Relaxed structures from a DFT study of interstitial O at the Σ9 (221)[1-10] symmetric tilt grain boundary in CsCl-type NiAl

They can include metastable forms and reference structures, such as a clean host or a free molecule. Learned potentials proposed many of the starting structures, and made any amorphous part.

A slab (Al84Ni84O), relaxed in r2SCAN with the first 21 atoms held:
169
Lattice="6.075 6.075 0 -6.075 6.075 0 0 0 39.63" pbc="T T F"
Ni -2.024 4.349 16.581
Ni 2.026 4.349 16.581
Ni 0.001 10.424 16.581
Ni -4.049 5.957 16.733
Ni 0.001 5.957 16.733
Ni 4.051 5.957 16.733
Al -2.024 2.251 17.849
Al 2.026 2.251 17.849
Al 0.001 8.326 17.849
Al 0.001 0.313 17.891
Al -2.024 6.388 17.891
Al 2.026 6.388 17.891
Al -4.049 4.27 18.435
Al 0.001 4.27 18.435
Al 4.051 4.27 18.435
Ni 0.001 2.087 19.417
Ni -2.024 8.162 19.417
Ni 2.026 8.162 19.417
Ni -4.049 6.499 19.472
Ni 0.001 6.499 19.472
Ni 4.051 6.499 19.472
Al 0.002 0.61 6.497
Al -2.022 6.685 6.497
Al 2.027 6.685 6.497
Ni -4.047 8.02 7.014
Ni 0.003 8.02 7.014
Ni 4.053 8.02 7.014
Al 0.002 3.304 7.236
Al -2.023 9.379 7.236
Al 2.027 9.379 7.236
Ni -2.023 4.577 7.86
Ni 2.027 4.577 7.86
Ni 0.002 10.652 7.86
Al -4.048 5.936 8.209
Al 0.001 5.935 8.209
Al 4.051 5.935 8.209
Ni 0.002 1.225 8.837
Ni -2.023 7.299 8.837
Ni 2.027 7.299 8.837
Al -2.024 2.574 9.284
Al 2.026 2.574 9.284
Al 0.001 8.649 9.284
Ni 0.001 3.94 9.694
Ni -2.024 10.015 9.694
Ni 2.026 10.015 9.694
Al -2.024 5.277 10.211
Al 2.026 5.277 10.211
Al 0.001 11.352 10.211
Ni -4.049 6.618 10.672
Ni 0.001 6.618 10.672
Ni 4.051 6.618 10.672
Al 0.001 1.907 11.177
Al -2.024 7.981 11.177
Al 2.025 7.981 11.177
Ni -2.025 3.257 11.645
Ni 2.025 3.257 11.645
Ni 0 9.332 11.645
Al -4.05 4.59 12.103
Al 0 4.59 12.102
Al 4.05 4.59 12.102
Ni -2.026 5.953 12.624
Ni 2.024 5.953 12.624
Ni -0.001 12.028 12.624
Al -4.05 7.306 13.047
Al 0 7.306 13.047
Al 4.05 7.306 13.047
Ni 0 2.539 13.568
Ni -2.025 8.614 13.568
Ni 2.025 8.614 13.568
Al -2.025 3.952 14.038
Al 2.025 3.953 14.038
Al 0 10.027 14.038
Ni -4.051 5.316 14.409
Ni -0.001 5.316 14.409
Ni 4.049 5.316 14.409
Al 0 0.491 15.147
Al -2.025 6.566 15.147
Al 2.025 6.566 15.147
Ni -4.051 8.033 15.359
Ni -0.001 8.033 15.359
Ni 4.049 8.033 15.359
Al 0.001 3.279 15.898
Al -2.024 9.354 15.898
Al 2.026 9.354 15.898
Al -2.025 5.574 20.41
Al 2.028 5.57 20.415
Al -0.001 11.644 20.413
Al -2.024 2.721 20.872
Al 2.023 2.721 20.876
Ni -4.05 4.189 20.867
Ni -0.001 4.191 20.863
Ni 4.047 4.186 20.871
Al 0.001 8.795 20.875
Ni -0.003 1.573 21.795
Ni -2.028 7.654 21.798
Ni 2.03 7.652 21.798
Al 4.05 6.244 22.143
Al -4.051 6.25 22.136
Al 0.003 6.25 22.132
Ni -2.026 4.803 22.654
Ni 2.029 4.8 22.671
Ni -0.002 10.868 22.663
Al 0.002 3.513 23.157
Al -2.026 9.583 23.178
Al 2.025 9.589 23.167
Ni -2.028 2.156 23.566
Ni 2.02 2.151 23.586
Ni 0.006 8.225 23.572
Al -0.007 0.786 24.086
Al -2.023 6.868 24.089
Al 2.03 6.866 24.098
Ni -4.053 5.538 24.538
Ni 0.011 5.531 24.526
Ni 4.046 5.522 24.558
Al -2.026 4.19 25.028
Al -0.003 10.249 25.046
Al 2.027 4.169 25.067
Ni -0.012 2.824 25.495
Ni -2.024 8.888 25.541
Ni 2.03 8.913 25.525
Al -4.058 7.565 25.985
Al 0.008 7.556 25.974
Al 4.042 7.559 25.979
Ni -0.018 0.124 26.491
Ni -2.029 6.216 26.492
Ni 2.036 6.191 26.521
Al 4.046 4.846 26.945
Al -4.061 4.881 26.922
Al 0.008 4.856 26.895
Ni -2.034 3.58 27.394
Ni 0.001 9.614 27.43
Ni 2.035 3.529 27.502
Al -0.012 2.14 27.84
Al -2.025 8.187 27.916
Al 2.034 8.198 27.885
Ni 0.011 6.818 28.294
Ni 4.04 6.83 28.327
Ni -4.087 6.869 28.328
Al -2.017 5.605 29.03
Al 2.042 5.557 29.109
Al -0.002 11.604 29.052
Ni -4.043 4.132 29.22
Ni -0.006 4.12 29.189
Ni 4.053 4.079 29.254
Al -2.032 2.86 29.698
Al 0.064 8.838 29.729
Al 2.006 2.774 29.934
Ni -0.123 1.599 30.17
Ni -1.938 7.791 30.424
Ni 2.111 7.775 30.379
Ni -3.984 6.224 30.625
Ni 0.097 6.181 30.626
Ni 4.069 6.121 30.661
Al -0.116 3.837 31.607
Al 2.056 9.848 31.669
Al -1.751 9.933 31.675
O 1.469 3.025 31.844
Al -1.937 5.86 31.844
Al -5.945 6.052 31.956
Al 2.077 6.105 32.094
Al 4.118 7.912 32.243
Al 0 7.898 32.317
Al -3.525 7.806 32.472
Ni -1.988 3.987 33.138
Ni -3.926 5.58 33.145
Ni 0.019 5.607 33.15
Ni 2.42 4.097 33.176
Ni 4.205 5.668 33.165
Ni 0.145 10.12 33.156
